Relaxed crystal structures

Sc3B4 (Immm), relaxed in r2SCAN:
{"group": "Immm", "cell": {"a": 3.164, "b": 3.546, "c": 14.925}, "sites": [["Sc", "2a", 0, 0, 0], ["Sc", "4j", 0.5, 0, 0.177], ["B", "4i", 0, 0, 0.4387], ["B", "4j", 0.5, 0, 0.3787]]}

Be2AlB4 (Immm), relaxed in r2SCAN:
{"group": "Immm", "cell": {"a": 2.966, "b": 3.1, "c": 11.907}, "sites": [["Al", "2a", 0, 0, 0], ["Be", "4j", 0.5, 0, 0.19], ["B", "4i", 0, 0, 0.4245], ["B", "4j", 0.5, 0, 0.3539]]}

Mg3B4 (Immm), relaxed in r2SCAN:
{"group": "Immm", "cell": {"a": 3.093, "b": 3.558, "c": 14.068}, "sites": [["Mg", "2a", 0, 0, 0], ["Mg", "4j", 0.5, 0, 0.1853], ["B", "4i", 0, 0, 0.433], ["B", "4j", 0.5, 0, 0.3785]]}

Mg2AlB4 (Immm), relaxed in r2SCAN:
{"group": "Immm", "cell": {"a": 3.056, "b": 3.331, "c": 14.293}, "sites": [["Al", "2a", 0, 0, 0], ["Mg", "4j", 0.5, 0, 0.1838], ["B", "4i", 0, 0, 0.4379], ["B", "4j", 0.5, 0, 0.3806]]}

LiMg2B4 (Immm), relaxed in r2SCAN:
{"group": "Immm", "cell": {"a": 3.078, "b": 3.641, "c": 13.588}, "sites": [["Li", "2a", 0, 0, 0], ["Mg", "4j", 0.5, 0, 0.1815], ["B", "4i", 0, 0, 0.4325], ["B", "4j", 0.5, 0, 0.382]]}

MgNb2B4 (Immm), relaxed in r2SCAN:
{"group": "Immm", "cell": {"a": 3.104, "b": 3.366, "c": 14.12}, "sites": [["Mg", "2a", 0, 0, 0], ["Nb", "4j", 0.5, 0, 0.1839], ["B", "4i", 0, 0, 0.4362], ["B", "4j", 0.5, 0, 0.3679]]}

Mg2NbB4 (Immm), relaxed in r2SCAN:
{"group": "Immm", "cell": {"a": 3.089, "b": 3.368, "c": 14.256}, "sites": [["Nb", "2a", 0, 0, 0], ["Mg", "4j", 0.5, 0, 0.1848], ["B", "4i", 0, 0, 0.4352], ["B", "4j", 0.5, 0, 0.3749]]}

Al3B4 (Immm), relaxed in r2SCAN:
{"group": "Immm", "cell": {"a": 3.004, "b": 3.394, "c": 12.822}, "sites": [["Al", "2a", 0, 0, 0], ["Al", "4j", 0.5, 0, 0.1869], ["B", "4i", 0, 0, 0.4323], ["B", "4j", 0.5, 0, 0.3604]]}

LiAl2B4 (Immm), relaxed in r2SCAN:
{"group": "Immm", "cell": {"a": 3.039, "b": 3.388, "c": 12.619}, "sites": [["Li", "2a", 0, 0, 0], ["Al", "4j", 0.5, 0, 0.1828], ["B", "4i", 0, 0, 0.43], ["B", "4j", 0.5, 0, 0.3623]]}

MgAl2B4 (Immm), relaxed in PBEsol:
{"group": "Immm", "cell": {"a": 3.07, "b": 3.395, "c": 12.87}, "sites": [["Mg", "2a", 0, 0, 0], ["Al", "4j", 0.5, 0, 0.1864], ["B", "4i", 0, 0, 0.43], ["B", "4j", 0.5, 0, 0.3589]]}

NaAl2B4 (Immm), relaxed in PBEsol:
{"group": "Immm", "cell": {"a": 3.091, "b": 3.504, "c": 12.903}, "sites": [["Na", "2a", 0, 0, 0], ["Al", "4j", 0.5, 0, 0.1854], ["B", "4i", 0, 0, 0.4263], ["B", "4j", 0.5, 0, 0.3595]]}

ScAl2B4 (Immm), relaxed in PBEsol:
{"group": "Immm", "cell": {"a": 3.105, "b": 3.44, "c": 12.755}, "sites": [["Sc", "2a", 0, 0, 0], ["Al", "4j", 0.5, 0, 0.1853], ["B", "4i", 0, 0, 0.4298], ["B", "4j", 0.5, 0, 0.3573]]}

TiAl2B4 (Immm), relaxed in PBEsol:
{"group": "Immm", "cell": {"a": 3.03, "b": 3.357, "c": 12.637}, "sites": [["Ti", "2a", 0, 0, 0], ["Al", "4j", 0.5, 0, 0.1836], ["B", "4i", 0, 0, 0.4314], ["B", "4j", 0.5, 0, 0.3586]]}

ZrAl2B4 (Immm), relaxed in PBEsol:
{"group": "Immm", "cell": {"a": 3.114, "b": 3.503, "c": 12.815}, "sites": [["Zr", "2a", 0, 0, 0], ["Al", "4j", 0.5, 0, 0.1858], ["B", "4i", 0, 0, 0.4284], ["B", "4j", 0.5, 0, 0.3558]]}

TiBe2B4 (Immm), relaxed in r2SCAN:
{"group": "Immm", "cell": {"a": 2.996, "b": 3.129, "c": 11.825}, "sites": [["Ti", "2a", 0, 0, 0], ["Be", "4j", 0.5, 0, 0.1861], ["B", "4i", 0, 0, 0.4241], ["B", "4j", 0.5, 0, 0.3518]]}

LiBe2B4 (Immm), relaxed in r2SCAN:
{"group": "Immm", "cell": {"a": 2.966, "b": 3.118, "c": 11.834}, "sites": [["Li", "2a", 0, 0, 0], ["Be", "4j", 0.5, 0, 0.1868], ["B", "4i", 0, 0, 0.4223], ["B", "4j", 0.5, 0, 0.358]]}
